Relaxed point defects in MgAl2SiN4 (Pmn21)

Each is one defect in a periodic cell, named by the atoms that it adds and removes. Nearby atoms may have rearranged, and its site needn't be the most stable one. Unless it was free, the lattice is the bulk crystal's, which may come from another functional.

N in place of one Si atom (Al16Mg8N33Si7, charge -2, atomic moments summing to 0.7 μB), loosely relaxed in r2SCAN:
64
Lattice="6.3249 5.3306 -4.9824 6.3249 -5.3306 -4.9824 -6.3249 5.3306 -4.9824" pbc="T T T"
N 6.323 4.254 -13.176
Al 4.726 3.567 -12.428
Al 7.919 3.567 -12.428
Si 3.145 6.298 -12.431
N 3.163 1.11 -10.686
N 9.483 1.11 -10.686
N 1.238 3.455 -10.735
N 3.147 6.403 -10.695
N 1.433 8.964 -10.587
N 4.891 3.592 -10.547
N 7.756 3.592 -10.547
N 6.324 0.864 -10.384
Al 1.539 1.757 -9.956
Al 4.784 1.787 -9.962
Al 7.863 1.787 -9.961
Mg 3.007 4.459 -10.048
Al 1.574 7.173 -9.99
Si -0.002 9.702 -9.952
Si 6.323 4.395 -9.947
N 6.323 -1.018 -8.364
N 6.323 4.26 -8.205
N -1.772 1.799 -8.083
N 1.768 1.799 -8.083
N 4.564 1.802 -8.066
N 8.081 1.802 -8.065
N -1.818 7.171 -8.096
N 1.814 7.171 -8.096
Mg -0.002 6.151 -8.004
N 3.172 -0.751 -7.856
N 9.474 -0.751 -7.855
N 3.137 4.58 -7.913
Al 4.81 -1.765 -7.647
Al 7.835 -1.765 -7.647
Mg -0.002 0.897 -7.527
Al 4.722 3.582 -7.487
Al 7.924 3.583 -7.487
Si -3.161 6.295 -7.457
Si 3.157 6.296 -7.457
Mg 6.323 0.819 -7.385
Si 3.176 0.968 -7.449
Al -1.615 3.555 -7.36
Al 1.611 3.555 -7.36
N -0.002 4.32 -7.345
N 5.082 -1.876 -5.753
N 3.175 1.071 -5.713
N 4.889 3.634 -5.605
N -1.533 3.494 -5.462
N 1.53 3.494 -5.462
N 6.323 -4.6 -5.388
N -0.002 0.766 -5.418
N 6.324 1.016 -5.297
Si -0.002 4.416 -5.316
Mg 3.314 -0.872 -5.066
Al 4.782 -3.573 -4.974
N 6.323 -1.865 -5.047
Al -1.597 1.732 -4.957
Al 1.594 1.732 -4.958
Al 4.748 1.842 -5.008
Mg -3.178 4.517 -4.979
Mg 3.174 4.517 -4.979
N -1.739 1.732 -3.091
N 1.735 1.731 -3.091
N 3.184 -0.75 -2.931
Mg -0.002 0.849 -2.501

N in place of one Si atom (Al16Mg8N33Si7, charge -4, atomic moments summing to 0.7 μB), loosely relaxed in r2SCAN:
64
Lattice="6.3249 5.3306 -4.9824 6.3249 -5.3306 -4.9824 -6.3249 5.3306 -4.9824" pbc="T T T"
N 6.326 4.232 -13.164
Al 4.72 3.547 -12.428
Al 7.935 3.555 -12.446
Si 3.164 6.26 -12.415
N 3.219 1.07 -10.676
N 9.478 1.07 -10.675
N 3.159 6.4 -10.683
N 1.536 3.468 -10.64
N 7.76 3.579 -10.551
N 1.426 8.968 -10.569
N 4.935 3.573 -10.548
N 6.344 0.847 -10.322
Al 1.608 1.84 -9.975
Al 4.801 1.769 -9.956
Al 7.884 1.769 -9.952
Mg 3.081 4.458 -10.019
Al 1.597 7.178 -10.001
Si 6.339 4.389 -9.942
Si 0.007 9.726 -9.931
N 6.356 -1.075 -8.33
N 6.33 4.27 -8.193
Mg -0.007 6.084 -8.178
N 1.769 1.8 -8.074
N 4.571 1.805 -8.056
N 8.105 1.799 -8.052
N -1.816 7.146 -8.115
N 1.812 7.149 -8.099
N 3.132 -0.726 -7.965
N -1.747 1.691 -8.032
N 9.5 -0.759 -7.883
N 3.186 4.583 -7.896
Al 4.769 -1.744 -7.682
Al -1.543 3.564 -7.636
Al 7.865 -1.778 -7.45
Mg 0.029 0.869 -7.524
Si 3.165 0.96 -7.477
Al 4.741 3.583 -7.469
Al 7.913 3.571 -7.454
Mg 6.344 0.775 -7.397
Al 1.647 3.561 -7.394
Si -3.165 6.285 -7.432
Si 3.171 6.291 -7.445
N 0.056 4.357 -7.313
N 4.782 -1.977 -5.866
N 3.169 1.072 -5.734
N 4.897 3.653 -5.593
N -1.488 3.48 -5.537
N 1.559 3.479 -5.494
N 0.021 0.755 -5.413
Si 0.024 4.394 -5.364
N 6.347 -4.562 -5.342
N 6.337 1.088 -5.35
Mg -3.139 4.489 -5.087
Mg 3.207 -0.814 -4.993
Al -1.577 1.75 -4.993
Al 4.741 1.843 -5.033
Mg 3.167 4.506 -4.958
Al 4.782 -3.541 -4.93
Al 1.598 1.753 -4.938
N 5.071 -1.468 -4.589
N -1.747 1.735 -3.121
N 1.741 1.728 -3.08
N 3.11 -0.749 -2.857
Mg -0.006 0.896 -2.461

N in place of one Si atom (Al16Mg8N33Si7, charge -6, atomic moments summing to 0.7 μB), loosely relaxed in r2SCAN:
64
Lattice="6.3249 5.3306 -4.9824 6.3249 -5.3306 -4.9824 -6.3249 5.3306 -4.9824" pbc="T T T"
N 6.335 4.182 -13.165
Al 4.739 3.495 -12.459
Al 7.945 3.546 -12.4
Si 3.189 6.241 -12.404
N 3.235 1.039 -10.717
N 3.226 6.407 -10.665
N 9.483 0.906 -10.612
N 1.582 3.416 -10.637
N 4.936 3.571 -10.577
N 1.512 8.992 -10.605
N 7.733 3.553 -10.519
N 6.34 0.783 -10.379
N 0.233 6.555 -10.105
Al 7.912 1.723 -9.954
Al 4.795 1.772 -9.975
Mg 3.078 4.458 -9.978
Al 1.648 1.796 -9.918
Si 6.328 4.386 -9.937
Al 1.765 7.261 -9.874
Si 0.035 9.63 -9.94
N 6.395 -1.144 -8.25
N 6.352 4.28 -8.19
N 1.86 1.734 -8.054
N 4.591 1.861 -8.146
Mg 0.077 6.097 -8.092
N -1.792 7.09 -8.124
N 3.034 -0.793 -8.015
N -1.723 1.705 -7.995
N 8.114 1.752 -8.045
N 0.017 4.165 -7.956
N 1.895 7.149 -7.971
N 9.522 -0.783 -7.901
N 3.194 4.569 -7.875
Mg 0.099 0.853 -7.537
Al -1.534 3.541 -7.466
Al 1.582 3.509 -7.47
Al 4.752 3.553 -7.481
Al 7.946 3.55 -7.487
Si -3.144 6.254 -7.471
Al 7.923 -1.828 -7.414
Si 3.239 6.267 -7.381
Al 4.739 -1.573 -7.335
Si 3.343 0.846 -7.31
Mg 6.396 0.728 -7.157
N 4.73 0.057 -6.386
N 4.473 -2.169 -5.653
N 2.936 1.279 -5.624
N 4.946 3.546 -5.619
N 1.394 3.563 -5.559
N -1.428 3.526 -5.534
N -0.03 0.753 -5.407
N 6.358 -4.631 -5.306
Mg 3.25 -0.753 -5.069
Al 4.793 1.572 -5.14
Mg 3.172 4.312 -5.01
Si 0.005 4.408 -4.995
Mg -3.113 4.519 -5.015
Al 4.758 -3.699 -4.871
Al -1.551 1.771 -4.919
Al 1.445 1.837 -4.904
N -1.7 1.747 -3.068
N 1.729 1.712 -3.062
N 3.182 -0.792 -2.93
Mg 0.002 0.883 -2.402

Mg in place of one N atom (Al16Mg9N31Si8, charge +1), relaxed in r2SCAN:
64
Lattice="6.3249 5.3306 -4.9824 6.3249 -5.3306 -4.9824 -6.3249 5.3306 -4.9824" pbc="T T T"
N 6.326 4.276 -13.196
Al 4.747 3.61 -12.458
Al 7.92 3.556 -12.448
Si 3.202 6.323 -12.441
Al 1.347 1.705 -10.961
N 3.115 1.098 -10.655
N 9.49 1.092 -10.686
N 3.167 6.478 -10.705
N 1.449 3.538 -10.554
N 4.891 3.539 -10.573
N 7.714 3.517 -10.568
N 1.406 8.882 -10.555
N 6.32 0.77 -10.333
Mg 3.201 4.601 -10.051
Al 4.782 1.758 -9.975
Si 6.32 4.317 -9.951
Al 1.565 7.112 -9.952
Al 7.909 1.762 -9.94
Si 0.01 4.395 -9.894
Mg 2.472 2.303 -8.903
N 6.281 4.08 -8.213
N -0.093 4.432 -8.156
N 6.306 -1.037 -8.126
N 4.347 1.747 -8.092
N -1.695 1.783 -8.053
N 8.099 1.769 -8.07
N 1.741 7.104 -8.074
N -1.788 7.152 -8.052
N 9.525 -0.716 -7.885
N 3.121 4.563 -7.878
N 3.285 -1.01 -7.797
Al 7.943 -1.613 -7.526
Mg 6.251 0.919 -7.514
Mg 0.256 0.959 -7.543
Si -3.105 6.244 -7.452
Mg -0.017 6.298 -7.472
Si 3.145 6.291 -7.454
Al 4.82 -1.883 -7.394
Al 4.659 3.507 -7.428
Al 7.908 3.524 -7.444
Al -1.581 3.573 -7.448
Si 3.014 0.628 -7.308
Al 1.389 3.69 -7.277
N 3.165 0.992 -5.576
N 4.91 3.492 -5.571
N -1.393 3.585 -5.561
N 6.243 -4.645 -5.541
N 4.991 -1.837 -5.527
N 6.335 0.758 -5.416
N 1.414 3.595 -5.386
N 0.009 0.742 -5.278
Mg 3.182 -0.97 -4.986
Al 4.759 1.73 -4.951
Al -1.577 1.81 -4.995
Si 6.314 4.344 -4.977
Mg 3.206 4.495 -5.015
Al 4.767 -3.592 -4.95
Al 1.579 1.764 -4.938
Si -0.029 4.405 -4.874
Mg -3.178 4.462 -4.918
N -1.776 1.744 -3.123
N 3.142 -0.771 -2.88
N 1.694 1.775 -2.911
Mg -0.151 0.685 -2.816

Mg in place of one N atom (Al16Mg9N31Si8, charge +3), loosely relaxed in r2SCAN:
64
Lattice="6.3249 5.3306 -4.9824 6.3249 -5.3306 -4.9824 -6.3249 5.3306 -4.9824" pbc="T T T"
N 6.27 4.149 -13.205
Al 7.88 3.547 -12.461
Al 4.698 3.539 -12.44
N 9.435 1.275 -10.772
N 3.119 6.323 -10.757
N 3.136 1.01 -10.654
N 4.84 3.483 -10.575
N 7.661 3.604 -10.58
N 1.349 8.839 -10.602
N 1.4 3.488 -10.489
N 6.299 0.716 -10.392
Al 7.824 1.811 -9.984
Al 1.565 7.071 -10.003
Al 1.57 1.722 -9.918
Al 4.719 1.705 -9.941
Si -0.001 4.339 -9.915
Si 6.217 4.325 -9.947
Mg 3.126 4.434 -9.946
N 6.289 -1.102 -8.183
N -0.03 4.238 -8.171
N 6.268 4.25 -8.204
N -1.926 7.129 -8.199
N -1.85 1.759 -8.129
N 4.523 1.77 -8.065
N 8.028 1.753 -8.117
N 1.712 7.116 -8.132
N 9.416 -0.875 -8.026
Mg -0.133 0.786 -7.994
N 1.676 1.734 -7.951
N 3.125 -0.768 -7.867
N 3.129 4.588 -7.823
Mg 6.301 0.831 -7.568
Al 4.699 -1.771 -7.472
Si 9.416 0.899 -7.529
Al -1.614 3.513 -7.47
Al 4.689 3.54 -7.48
Al 7.872 3.522 -7.494
Mg -0.053 6.196 -7.534
Si 3.114 6.335 -7.509
Al 7.796 -1.781 -7.357
Si 3.153 0.929 -7.424
Al 1.564 3.571 -7.435
Si -3.233 6.188 -7.396
N 3.174 1.11 -5.653
N 4.916 -1.748 -5.592
Mg 1.086 1.423 -5.594
N -1.343 3.457 -5.599
N 4.827 3.485 -5.572
N 1.518 3.512 -5.499
N 6.392 0.685 -5.446
N 6.268 -4.605 -5.321
Mg 3.194 4.746 -5.286
Al 4.902 1.645 -5.099
Al 4.694 -3.485 -5.021
Mg 3.133 -0.871 -4.999
Al -1.697 1.73 -4.996
Si 6.278 4.297 -4.981
Mg -3.174 4.394 -5.02
Si 0.034 4.331 -4.933
Al 2.822 2.556 -4.33
N -1.78 1.774 -3.137
N 1.722 1.773 -3.053
N 3.131 -0.813 -2.878
Mg -0.038 0.855 -2.513

Mg in place of one N atom (Al16Mg9N31Si8, charge +5), loosely relaxed in r2SCAN:
64
Lattice="6.3249 5.3306 -4.9824 6.3249 -5.3306 -4.9824 -6.3249 5.3306 -4.9824" pbc="T T T"
N 6.311 4.257 -13.166
Al 4.733 3.545 -12.429
Al 7.87 3.511 -12.428
Al 1.365 1.662 -10.887
N 9.475 1.015 -10.716
N 3.145 6.591 -10.738
N 3.132 1.1 -10.62
N 7.697 3.513 -10.569
N 1.457 3.503 -10.534
N 4.858 3.488 -10.526
N 1.371 8.885 -10.55
N 6.376 0.692 -10.434
Mg 3.206 4.703 -10.362
Al 4.86 1.666 -10.066
Al 7.908 1.745 -9.984
Si 0.011 4.337 -9.92
Si 6.302 4.294 -9.922
Al 1.548 7.133 -9.944
Si -0.02 9.684 -9.939
Mg 2.82 2.716 -9.114
N 6.287 4.126 -8.192
N 0.04 4.195 -8.16
N 6.286 -1.036 -8.133
N -1.758 1.8 -8.105
N 4.398 1.771 -8.1
N 8.07 1.792 -8.117
N 1.728 7.073 -8.07
N 3.13 4.492 -7.954
N -1.806 7.118 -8.046
N 3.15 -0.844 -7.872
N 9.502 -0.719 -7.774
Mg -0.056 6.235 -7.594
Al 7.911 -1.67 -7.51
Mg 6.375 0.902 -7.464
Si 9.473 1.04 -7.481
Si 3.145 6.291 -7.474
Al 4.765 -1.854 -7.427
Mg -0.189 0.772 -7.411
Al -1.585 3.539 -7.431
Al 7.901 3.535 -7.436
Al 4.736 3.557 -7.374
Si -3.124 6.227 -7.425
Si 3.485 0.644 -7.216
Al 1.511 4.102 -7.119
N 4.938 -1.81 -5.562
N 3.132 1.012 -5.627
N -1.385 3.571 -5.559
N 6.233 -4.633 -5.486
N 4.89 3.501 -5.534
N 6.309 0.728 -5.351
N 1.439 3.521 -5.405
N -0.023 0.726 -5.315
Al 4.733 -3.589 -4.994
Al -1.6 1.826 -4.977
Mg -3.193 4.435 -5.021
Mg 3.136 -0.994 -4.92
Al 1.539 1.72 -4.879
Al 4.761 1.758 -4.916
Si -0.032 4.367 -4.879
Mg 3.229 4.482 -4.878
N -1.803 1.768 -3.12
N 1.682 1.747 -2.896
N 3.165 -0.778 -2.849
Mg -0.167 0.717 -2.744

Mg in place of one N atom (Al16Mg9N31Si8, charge -1), loosely relaxed in r2SCAN:
64
Lattice="6.3249 5.3306 -4.9824 6.3249 -5.3306 -4.9824 -6.3249 5.3306 -4.9824" pbc="T T T"
N 6.298 4.221 -13.198
Al 4.729 3.468 -12.497
Al 7.892 3.566 -12.391
Mg 5.332 5.684 -11.179
N 3.219 1.151 -10.773
N 3.246 6.396 -10.673
N 9.482 0.95 -10.619
N 1.372 3.612 -10.645
N 5.012 3.647 -10.583
N 7.848 3.346 -10.524
N 1.443 8.857 -10.513
N 6.326 0.775 -10.381
Al 1.646 1.858 -10.14
Al 4.796 1.824 -9.972
Si 0.004 9.667 -9.961
Al 7.926 1.647 -9.91
Si -0.012 4.387 -9.933
Mg 3.144 4.429 -9.937
Al 1.605 7.076 -9.924
Si 6.63 4.338 -9.776
N 1.962 1.944 -8.313
N 6.27 -1.066 -8.193
N 0.002 4.218 -8.193
Mg 0.252 0.993 -8.083
N -1.77 1.728 -8.095
N 4.616 1.768 -8.092
N 6.371 4.105 -8.056
N -1.766 7.064 -8.124
N 8.077 1.726 -8.026
N 1.734 7.093 -8.045
N 9.493 -0.803 -7.873
N 3.111 -0.714 -7.875
N 3.175 4.579 -7.857
Al 7.871 -1.807 -7.549
Mg 6.324 0.859 -7.48
Si 9.465 0.917 -7.468
Si 3.162 1.007 -7.479
Mg -0.017 6.161 -7.511
Al 4.682 -1.676 -7.376
Al -1.587 3.52 -7.434
Al 1.583 3.543 -7.428
Al 4.734 3.523 -7.45
Al 7.966 3.501 -7.395
Si 3.117 6.272 -7.373
N 3.13 1.146 -5.753
N 4.928 3.532 -5.581
N 1.345 3.555 -5.567
N -1.515 3.72 -5.557
N 4.883 -1.743 -5.522
N 6.358 -4.564 -5.35
N 6.332 0.766 -5.375
Al 1.138 1.533 -5.213
Al 4.705 -3.562 -5.023
Mg 3.103 -0.789 -5.018
Al 4.724 1.756 -5.01
Mg 3.134 4.339 -5.011
Si -0.036 4.403 -4.964
Mg -3.214 4.595 -4.991
Al -1.57 2.055 -4.708
N 1.716 1.741 -3.13
N 3.157 -0.794 -2.907
N -1.86 1.889 -2.871
Mg -0.057 0.826 -2.676
Si 3.132 0.934 -2.539

Mg in place of one N atom (Al16Mg9N31Si8, charge -3), loosely relaxed in r2SCAN:
64
Lattice="6.3249 5.3306 -4.9824 6.3249 -5.3306 -4.9824 -6.3249 5.3306 -4.9824" pbc="T T T"
N 6.208 4.21 -13.17
Al 4.543 3.327 -12.634
Al 7.824 3.605 -12.334
Mg 5.2 5.2 -11.27
N 4.508 3.339 -10.839
N 3.235 0.882 -10.654
N 3.234 6.367 -10.709
N 9.47 1.046 -10.649
N 1.358 3.642 -10.584
N 7.776 3.425 -10.489
N 1.422 8.842 -10.48
N 6.331 0.745 -10.367
Al 1.689 1.821 -10.225
Al 4.74 1.765 -10.003
Al 7.888 1.727 -9.913
Si -0.022 4.404 -9.925
Mg 3.119 4.404 -9.892
Al 1.623 7.066 -9.932
Si -0.005 9.692 -9.937
Si 6.787 4.765 -9.69
N 1.954 1.949 -8.336
N 6.292 -1.059 -8.178
N -0.004 4.233 -8.183
N -1.762 6.918 -8.195
N -1.789 1.772 -8.124
N 4.639 1.809 -8.106
N 9.455 -0.725 -8.006
Mg 0.211 1.049 -7.973
N 8.059 1.769 -8.03
N 6.413 4.243 -7.991
N 1.733 7.122 -8.046
N 3.103 -0.711 -7.843
N 3.184 4.605 -7.834
Al 7.91 -1.719 -7.467
Mg 6.326 0.871 -7.51
Si 3.181 1.036 -7.513
Si 9.459 0.956 -7.497
Al 1.599 3.557 -7.452
Al 4.789 3.58 -7.48
Mg 0 6.171 -7.48
Al 4.686 -1.694 -7.407
Al -1.584 3.517 -7.416
Al 7.958 3.532 -7.377
Si -3.146 6.188 -7.404
Si 3.139 6.318 -7.399
N 3.183 1.213 -5.805
N 4.929 3.547 -5.578
N 1.403 3.59 -5.594
N 4.872 -1.709 -5.539
N -1.453 3.617 -5.548
N 6.353 0.772 -5.403
N 6.337 -4.547 -5.321
Al 1.234 1.589 -5.236
Al 4.754 1.75 -5.055
Mg 3.145 4.429 -5.097
Al 4.706 -3.521 -5.018
Mg 3.062 -0.717 -5.015
Si -0.008 4.363 -4.956
Mg -3.175 4.403 -4.914
Al -1.323 1.848 -4.814
N 3.172 -0.836 -2.893
N -1.828 1.88 -2.946
N 1.844 1.845 -2.746
Mg 0.033 0.947 -2.623

Mg in place of one N atom (Al16Mg9N31Si8, charge +2, atomic moments summing to 0.5 μB), loosely relaxed in r2SCAN:
64
Lattice="6.3249 5.3306 -4.9824 6.3249 -5.3306 -4.9824 -6.3249 5.3306 -4.9824" pbc="T T T"
N 6.332 4.278 -13.189
Al 4.752 3.593 -12.451
Al 7.904 3.53 -12.442
Si 3.195 6.327 -12.445
Al 1.357 1.675 -10.943
N 9.484 1.063 -10.694
N 3.164 6.503 -10.714
N 3.128 1.095 -10.649
N 4.892 3.528 -10.565
N 7.711 3.515 -10.567
N 1.399 8.882 -10.558
N 1.452 3.512 -10.533
N 6.335 0.751 -10.351
Mg 3.214 4.629 -10.118
Al 4.808 1.739 -9.991
Al 1.561 7.114 -9.954
Al 7.91 1.756 -9.949
Si 6.318 4.316 -9.945
Si 0.008 4.372 -9.901
Mg 2.562 2.433 -8.97
N 6.287 4.103 -8.208
N -0.049 4.342 -8.153
N 6.297 -1.045 -8.127
N -1.696 1.778 -8.065
N 4.373 1.757 -8.092
N 8.097 1.771 -8.079
N -1.778 7.136 -8.05
N 1.731 7.091 -8.076
N 9.517 -0.725 -7.854
N 3.121 4.536 -7.908
N 3.214 -0.917 -7.807
Al 7.931 -1.633 -7.509
Mg 0.175 0.922 -7.523
Mg 6.272 0.911 -7.503
Mg -0.02 6.253 -7.495
Si 3.135 6.284 -7.459
Al 4.769 -1.842 -7.407
Al 4.691 3.515 -7.419
Al 7.91 3.528 -7.446
Al -1.589 3.56 -7.444
Si -3.098 6.238 -7.446
Si 3.061 0.734 -7.302
Al 1.452 3.749 -7.239
N 3.156 1.008 -5.576
N 4.907 3.493 -5.562
N -1.395 3.583 -5.56
N 6.235 -4.646 -5.538
N 4.971 -1.83 -5.539
N 6.334 0.741 -5.397
N 1.416 3.567 -5.393
N 0.001 0.743 -5.289
Al 4.756 -3.592 -4.968
Mg 3.171 -0.959 -4.988
Al -1.583 1.816 -4.989
Si 6.313 4.346 -4.974
Mg 3.21 4.483 -4.973
Al 1.572 1.749 -4.904
Al 4.762 1.731 -4.946
Si -0.031 4.395 -4.876
Mg -3.184 4.458 -4.939
N -1.8 1.766 -3.12
N 3.153 -0.774 -2.88
N 1.696 1.765 -2.901
Mg -0.169 0.705 -2.795

Mg in place of one N atom (Al16Mg9N31Si8, charge +4, atomic moments summing to 0.4 μB), loosely relaxed in r2SCAN:
64
Lattice="6.3249 5.3306 -4.9824 6.3249 -5.3306 -4.9824 -6.3249 5.3306 -4.9824" pbc="T T T"
N 6.318 4.271 -13.175
Al 7.877 3.519 -12.433
Al 4.746 3.56 -12.436
Al 1.368 1.655 -10.888
N 9.475 1.022 -10.709
N 3.151 6.562 -10.729
N 3.139 1.095 -10.629
N 7.705 3.515 -10.568
N 1.38 8.883 -10.555
N 1.454 3.497 -10.531
N 4.877 3.499 -10.54
N 6.364 0.708 -10.409
Mg 3.209 4.67 -10.319
Al 4.85 1.691 -10.04
Al 7.907 1.747 -9.973
Si 0.01 4.34 -9.917
Si 6.309 4.308 -9.932
Al 1.553 7.126 -9.947
Si -0.018 9.681 -9.947
Mg 2.749 2.64 -9.056
N 6.293 4.136 -8.198
N 0.02 4.213 -8.157
N 6.284 -1.045 -8.132
N -1.739 1.786 -8.095
N 4.424 1.773 -8.097
N 8.075 1.781 -8.103
N 1.727 7.081 -8.071
N -1.788 7.12 -8.046
N 3.121 4.49 -7.944
N 3.146 -0.828 -7.849
N 9.501 -0.729 -7.786
Mg -0.038 6.221 -7.564
Al 7.908 -1.67 -7.506
Mg -0.052 0.839 -7.461
Mg 6.333 0.898 -7.47
Si 9.487 1.023 -7.473
Si 3.134 6.283 -7.469
Al 4.741 -1.827 -7.423
Al -1.593 3.538 -7.435
Al 4.738 3.546 -7.391
Al 7.905 3.534 -7.444
Si -3.11 6.231 -7.43
Si 3.297 0.75 -7.267
Al 1.504 3.955 -7.154
N 4.944 -1.817 -5.557
N 3.143 1.018 -5.601
N -1.39 3.572 -5.559
N 6.229 -4.639 -5.507
N 4.896 3.496 -5.543
N 6.323 0.725 -5.357
N 1.431 3.529 -5.394
N -0.013 0.736 -5.316
Al 4.735 -3.591 -4.991
Mg 3.151 -0.97 -4.951
Al -1.595 1.82 -4.979
Mg -3.192 4.442 -4.995
Al 1.551 1.724 -4.878
Al 4.765 1.743 -4.926
Si -0.034 4.376 -4.878
Mg 3.223 4.478 -4.897
N -1.812 1.776 -3.117
N 3.165 -0.777 -2.863
N 1.691 1.747 -2.893
Mg -0.17 0.728 -2.748

Mg in place of one N atom (Al16Mg9N31Si8, charge -2, atomic moments summing to 0.5 μB), loosely relaxed in r2SCAN:
64
Lattice="6.3249 5.3306 -4.9824 6.3249 -5.3306 -4.9824 -6.3249 5.3306 -4.9824" pbc="T T T"
N 6.232 4.223 -13.174
Al 4.607 3.389 -12.555
Al 7.847 3.6 -12.356
Mg 5.318 5.381 -11.256
N 3.257 0.981 -10.688
N 4.717 3.478 -10.726
N 3.23 6.384 -10.687
N 9.468 0.996 -10.633
N 1.367 3.646 -10.601
N 7.83 3.392 -10.501
N 1.423 8.853 -10.489
N 6.338 0.748 -10.375
Al 1.677 1.835 -10.235
Al 4.778 1.806 -9.987
Al 7.902 1.692 -9.906
Si -0.02 4.396 -9.924
Mg 3.128 4.414 -9.916
Al 1.602 7.074 -9.921
Si -0.013 9.682 -9.942
Si 6.875 4.639 -9.684
N 1.967 1.954 -8.352
N 6.277 -1.066 -8.188
N -0.008 4.226 -8.183
N -1.777 6.988 -8.165
Mg 0.235 1.037 -8.077
N -1.779 1.747 -8.105
N 4.641 1.792 -8.098
N 9.457 -0.756 -7.96
N 8.064 1.754 -8.021
N 6.396 4.2 -8.035
N 1.726 7.116 -8.039
N 3.106 -0.712 -7.859
N 3.175 4.598 -7.845
Al 7.885 -1.742 -7.489
Mg 6.324 0.86 -7.489
Si 9.459 0.936 -7.481
Si 3.177 1.028 -7.514
Al 1.594 3.548 -7.458
Al 4.766 3.558 -7.478
Mg -0.017 6.171 -7.495
Al 4.68 -1.69 -7.399
Al -1.589 3.514 -7.425
Al 7.96 3.521 -7.375
Si -3.164 6.219 -7.434
Si 3.12 6.299 -7.385
N 3.161 1.197 -5.798
N 1.353 3.521 -5.589
N 4.923 3.547 -5.589
N -1.478 3.642 -5.551
N 4.879 -1.732 -5.536
N 6.333 0.772 -5.383
N 6.335 -4.555 -5.327
Al 1.184 1.513 -5.306
Mg 3.12 4.371 -5.068
Al 4.695 -3.544 -5.017
Mg 3.114 -0.734 -5.014
Al 4.732 1.764 -5.037
Si -0.024 4.373 -4.961
Mg -3.189 4.484 -4.944
Al -1.493 1.925 -4.782
N 3.169 -0.82 -2.889
N -1.847 1.878 -2.922
N 1.777 1.811 -2.798
Mg -0.01 0.904 -2.629

Mg in place of one N atom (Al16Mg9N31Si8, charge -4, atomic moments summing to 0.4 μB), loosely relaxed in r2SCAN:
64
Lattice="6.3249 5.3306 -4.9824 6.3249 -5.3306 -4.9824 -6.3249 5.3306 -4.9824" pbc="T T T"
N 6.203 4.182 -13.162
Al 4.491 3.359 -12.623
Si 3.263 6.252 -12.39
Al 7.847 3.617 -12.308
Mg 5.531 5.048 -11.285
N 4.57 3.306 -10.83
N 9.479 1.011 -10.678
N 3.302 0.839 -10.591
N 3.098 6.5 -10.634
N 1.387 3.736 -10.542
N 1.383 8.874 -10.455
N 7.874 3.386 -10.449
N 6.363 0.729 -10.344
Al 1.715 1.846 -10.32
Al 4.773 1.745 -9.972
Mg 3.21 4.509 -9.977
Al 7.94 1.686 -9.866
Si -0.027 4.445 -9.928
Al 1.521 7.111 -9.886
Si -0.039 9.714 -9.928
Si 6.933 4.71 -9.591
N 1.941 1.952 -8.382
N 6.291 -1.073 -8.197
N -1.83 1.886 -8.211
N -0.019 4.279 -8.188
N -1.845 6.941 -8.203
Mg 0.13 1.113 -8.07
N 4.649 1.803 -8.09
N 9.399 -0.76 -8.024
N 8.115 1.719 -7.989
N 1.697 7.13 -8.011
N 3.11 -0.721 -7.864
N 6.437 4.219 -7.946
N 3.199 4.612 -7.888
Si 3.161 1.032 -7.552
Mg 6.348 0.864 -7.504
Al 1.612 3.582 -7.528
Al 4.782 3.579 -7.485
Mg -0.049 6.211 -7.451
Al 4.687 -1.703 -7.447
Al 7.879 -1.702 -7.429
Al -1.587 3.545 -7.428
Si 3.127 6.313 -7.423
Al 7.98 3.478 -7.335
Si -3.16 6.178 -7.332
N 3.151 1.204 -5.844
N 1.394 3.56 -5.663
N 4.895 -1.69 -5.586
N -1.435 3.583 -5.565
N 4.897 3.56 -5.58
N 6.282 0.812 -5.393
Al 1.162 1.518 -5.422
N 6.298 -4.538 -5.299
Al 4.684 -3.494 -5.063
Al 4.69 1.771 -5.064
Mg 3.111 4.414 -5.098
Mg 3.122 -0.706 -4.981
Si 0.004 4.33 -4.976
Al -1.43 1.76 -4.924
Mg -3.17 4.351 -4.92
N -1.841 1.871 -2.988
N 3.161 -0.828 -2.845
Mg 0.016 0.959 -2.673
N 1.788 1.836 -2.408

Mg in place of one Si atom (Al16Mg9N32Si7, charge -1, atomic moments summing to 0.7 μB), loosely relaxed in r2SCAN:
64
Lattice="6.3249 5.3306 -4.9824 6.3249 -5.3306 -4.9824 -6.3249 5.3306 -4.9824" pbc="T T T"
N 6.323 4.247 -13.183
Al 4.729 3.568 -12.452
Al 7.917 3.568 -12.452
Si 3.152 6.288 -12.438
N 3.187 1.052 -10.701
N 9.46 1.052 -10.701
N 1.539 3.405 -10.671
N 3.147 6.416 -10.695
N 4.917 3.553 -10.569
N 7.729 3.553 -10.568
N 1.425 8.945 -10.574
N 6.323 0.764 -10.364
Al 1.589 1.729 -9.953
Al 4.756 1.77 -9.965
Al 7.89 1.77 -9.965
Si 6.323 4.377 -9.95
Mg 3.134 4.472 -10.007
Al 1.556 7.156 -9.976
Mg -0.002 4.453 -9.939
Si -0.002 9.717 -9.95
N 6.323 -1.082 -8.198
N 6.323 4.246 -8.205
N -1.767 1.774 -8.067
N 1.763 1.773 -8.068
N 4.554 1.798 -8.091
N 8.091 1.797 -8.091
N -1.776 7.137 -8.081
N 1.772 7.137 -8.08
N -0.002 4.261 -7.981
N 3.157 -0.751 -7.899
N 9.488 -0.751 -7.899
N 3.145 4.557 -7.893
Al 4.721 -1.81 -7.524
Al 7.924 -1.81 -7.523
Mg -0.002 0.872 -7.534
Mg 6.322 0.882 -7.501
Si 3.169 0.957 -7.455
Al 4.726 3.569 -7.471
Al 7.919 3.569 -7.471
Mg -0.002 6.198 -7.541
Si -3.152 6.269 -7.468
Si 3.149 6.269 -7.468
Al -1.568 3.557 -7.434
Al 1.564 3.556 -7.434
N 4.783 -1.926 -5.69
N 3.175 1.085 -5.712
N 4.897 3.615 -5.592
N 6.323 1.017 -5.467
N -1.425 3.523 -5.533
N 1.422 3.523 -5.533
N 6.324 -4.573 -5.386
N -0.002 0.747 -5.419
Al 4.734 -3.602 -4.97
Mg 3.187 -0.859 -5.025
Al -1.579 1.745 -4.986
Al 1.576 1.745 -4.985
Al 4.766 1.826 -4.995
Si -0.002 4.367 -4.977
Mg -3.151 4.468 -5.016
Mg 3.147 4.468 -5.016
N -1.761 1.73 -3.118
N 1.757 1.73 -3.118
N 3.175 -0.774 -2.911
Mg -0.002 0.855 -2.517
